Relaxed surfaces of BaSc4Ru4 (I4/mmm)

Miller indices refer to the conventional cell with roughly a = 4.5 Å, c = 18.3 Å. A slab's termination, or an adsorbate's site, needn't be the most stable one. Unless it was free, the lattice is the bulk crystal's, which may come from another functional.

A (001) slab with Ba3Ru2Sc4 beyond the crystal's formula (Ba6Ru14Sc16), relaxed in r2SCAN:
36
Lattice="4.5097 0 0 0 9.0194 0 0 0 33.4644" pbc="T T F"
Ba 0 4.802 7.671
Ba 0 8.727 7.671
Ru 2.255 6.765 9.126
Sc 0 6.765 10.709
Sc 2.255 4.596 10.766
Sc 2.255 8.934 10.766
Sc 0 2.255 10.863
Ru 0 0.008 12.264
Ru 2.255 2.255 12.279
Ru 0 4.502 12.264
Ru 2.255 6.765 12.309
Sc 0 2.255 13.921
Sc 2.255 4.515 13.901
Sc 0 6.765 13.898
Sc 2.255 9.014 13.901
Ru 0 0.007 15.448
Ru 0 4.503 15.448
Ba 2.255 2.255 16.732
Ba 2.255 6.765 16.732
Ru 0 0.007 18.016
Ru 0 4.503 18.016
Sc 0 2.255 19.543
Sc 2.255 4.515 19.564
Sc 0 6.765 19.567
Sc 2.255 9.014 19.564
Ru 0 0.008 21.2
Ru 2.255 2.255 21.186
Ru 0 4.502 21.2
Ru 2.255 6.765 21.155
Sc 0 2.255 22.601
Sc 2.255 4.596 22.699
Sc 2.255 8.934 22.699
Sc 0 6.765 22.755
Ru 2.255 6.765 24.339
Ba 0 4.802 25.794
Ba 0 8.727 25.794

A (001) slab with Ba beyond the crystal's formula (Ba3Ru8Sc8), relaxed in r2SCAN:
19
Lattice="4.5097 0 0 0 4.5097 0 0 0 33.4644" pbc="T T F"
Ba 0 0 7.81
Ru 2.255 2.255 9.256
Sc 2.255 0 10.741
Sc 0 2.255 10.741
Ru 0 0 12.341
Ru 2.255 2.255 12.34
Sc 2.255 0 13.914
Sc 0 2.255 13.914
Ru 0 0 15.474
Ba 2.255 2.255 16.732
Ru 0 0 17.99
Sc 2.255 0 19.551
Sc 0 2.255 19.551
Ru 0 0 21.123
Ru 2.255 2.255 21.124
Sc 2.255 0 22.723
Sc 0 2.255 22.723
Ru 2.255 2.255 24.209
Ba 0 0 25.655
